Relaxed structures: I4/mmm Cs2HgO2(001) on F-43m InP(100)

2 cells of Cs2HgO2(001) on 2 of InP(100), with [110] along [001]; the film is strained by −4.5% and −4.5% in the plane and +4.2% along its normal. The learned potential PET-MAD placed the film on the substrate, for up to three pairs of terminations. DFT then relaxed up to 6 Å on each side of the interface, with the rest of the substrate held and the rest of the film rigid, and the same atoms of each slab alone.

The interface (12 Cs, 6 Hg, 16 In, 12 O and 16 P atoms), relaxed in r2SCAN+rVV10:
62
Lattice="4.162 4.162 0 -4.162 4.162 0 0 0 57.6" pbc="T T F"
In -0.001 0.005 6.722
P 0.001 2.387 6.93
P 0.001 5.946 6.928
In -2.08 6.242 8.482
In 2.078 6.242 8.483
P -2.088 4.161 9.971
P 2.088 4.16 9.971
In 0 0 11.434
In 0 4.162 11.434
P 0 2.081 12.906
P 0 6.243 12.906
In -2.081 2.081 14.377
In 2.081 2.081 14.377
P -2.081 4.162 15.849
P 2.081 4.162 15.849
In 0 0 17.32
In 0 4.162 17.32
P 0 2.081 18.792
P 0 6.243 18.792
In -2.081 2.081 20.263
In 2.081 2.081 20.263
P -2.081 4.162 21.735
P 2.081 4.162 21.735
In 0 0 23.206
In 0 4.162 23.206
P 0.001 2.084 24.672
P 0.002 6.239 24.672
In -2.08 6.24 26.149
In 2.083 6.24 26.149
P -2.345 4.158 27.687
P 2.351 4.158 27.687
In 0.003 4.162 28.369
Cs -2.064 2.066 30.586
O 0.005 4.163 30.599
Cs -2.09 6.225 30.587
O 0.001 8.295 31.374
Hg 0.009 4.155 32.624
Hg 0.01 8.296 33.303
O 0.014 4.141 34.58
O 0.016 8.297 35.277
Cs -2.067 6.217 35.558
Cs 2.095 6.217 35.558
Cs 0.015 4.136 38.052
Cs 0.015 8.298 38.052
O -2.065 6.216 38.619
O 2.097 6.216 38.619
Hg -2.066 6.217 40.605
Hg 2.097 6.217 40.605
O -2.067 6.217 42.59
O 2.095 6.217 42.59
Cs 0.014 4.136 43.156
Cs 0.014 8.298 43.156
Cs -2.066 6.217 45.65
Cs 2.096 6.217 45.65
O 0.016 4.135 46.217
O 0.016 8.297 46.217
Hg 0.019 4.138 48.188
Hg 0.019 8.3 48.188
O -4.137 4.139 50.155
O 0.025 4.139 50.155
Cs -2.059 6.22 50.873
Cs 2.103 6.22 50.873

The strained slab of I4/mmm Cs2HgO2(001) alone (12 Cs, 6 Hg and 12 O atoms), relaxed in r2SCAN+rVV10:
30
Lattice="4.162 4.162 0 -4.162 4.162 0 0 0 33.6" pbc="T T F"
Cs -2.053 6.208 6.599
Cs 2.109 6.208 6.599
O 0.03 8.291 7.249
O 0.03 4.128 7.25
Hg 0.024 4.124 9.217
Hg 0.024 8.286 9.216
O 0.018 4.12 11.183
O 0.018 8.282 11.182
Cs -2.062 6.201 11.769
Cs 2.1 6.201 11.769
Cs 0.02 4.119 14.263
Cs 0.02 8.281 14.263
O -2.06 6.2 14.83
O 2.102 6.2 14.83
Hg -2.06 6.201 16.816
Hg 2.102 6.201 16.816
O -2.061 6.201 18.801
O 2.101 6.201 18.801
Cs 0.019 4.12 19.367
Cs 0.019 8.282 19.367
Cs -2.061 6.2 21.86
Cs 2.101 6.2 21.86
O 0.021 4.119 22.428
O 0.021 8.281 22.428
Hg 0.024 4.121 24.399
Hg 0.024 8.283 24.399
O 0.03 4.123 26.366
O 0.03 8.285 26.366
Cs -2.054 6.204 27.084
Cs 2.108 6.204 27.084

The interface (12 Cs, 6 Hg, 16 In, 12 O and 16 P atoms), relaxed in r2SCAN+rVV10:
62
Lattice="4.162 4.162 0 -4.162 4.162 0 0 0 60.48" pbc="T T F"
P 0.004 6.188 6.785
In -1.606 6.25 8.607
In 1.603 6.253 8.618
P -2.086 4.17 10.019
P 2.081 4.167 10.016
In -0.003 0.025 11.514
In -0.002 4.137 11.51
P 0 2.081 12.978
P 0 6.243 12.978
In -2.081 2.081 14.45
In 2.081 2.081 14.45
P -2.081 4.162 15.921
P 2.081 4.162 15.921
In 0 0 17.393
In 0 4.162 17.393
P 0 2.081 18.864
P 0 6.243 18.864
In -2.081 2.081 20.336
In 2.081 2.081 20.336
P -2.081 4.162 21.807
P 2.081 4.162 21.807
In 0 0 23.279
In 0 4.162 23.279
P 0 2.081 24.75
P 0 6.243 24.75
In -2.054 2.083 26.243
In 2.047 2.083 26.229
P -2.101 4.176 27.715
P 2.061 4.152 27.716
In -0.022 4.601 29.2
In -0.022 7.886 29.2
P -0.236 2.082 30.432
O 0.11 2.083 31.929
Cs -2.204 4.16 33.068
Cs 1.957 4.173 33.064
O -0.147 6.249 33.816
Hg -0.18 2.091 35.765
Hg -0.147 6.257 35.787
O -0.15 6.265 37.752
O -0.15 2.103 37.859
Cs -2.234 4.182 38.362
Cs 1.928 4.182 38.362
Cs -0.152 2.1 40.856
Cs -0.152 6.262 40.856
O -2.232 4.181 41.423
O 1.93 4.181 41.423
Hg -2.232 4.182 43.409
Hg 1.93 4.182 43.409
O -2.234 4.182 45.394
O 1.929 4.182 45.394
Cs -0.153 2.101 45.959
Cs -0.153 6.263 45.959
Cs -2.233 4.181 48.453
Cs 1.929 4.181 48.453
O -0.151 2.1 49.021
O -0.151 6.262 49.021
Hg -0.148 2.102 50.992
Hg -0.148 6.264 50.992
O -0.142 2.104 52.958
O -0.142 6.266 52.958
Cs -2.226 4.185 53.677
Cs 1.936 4.185 53.677
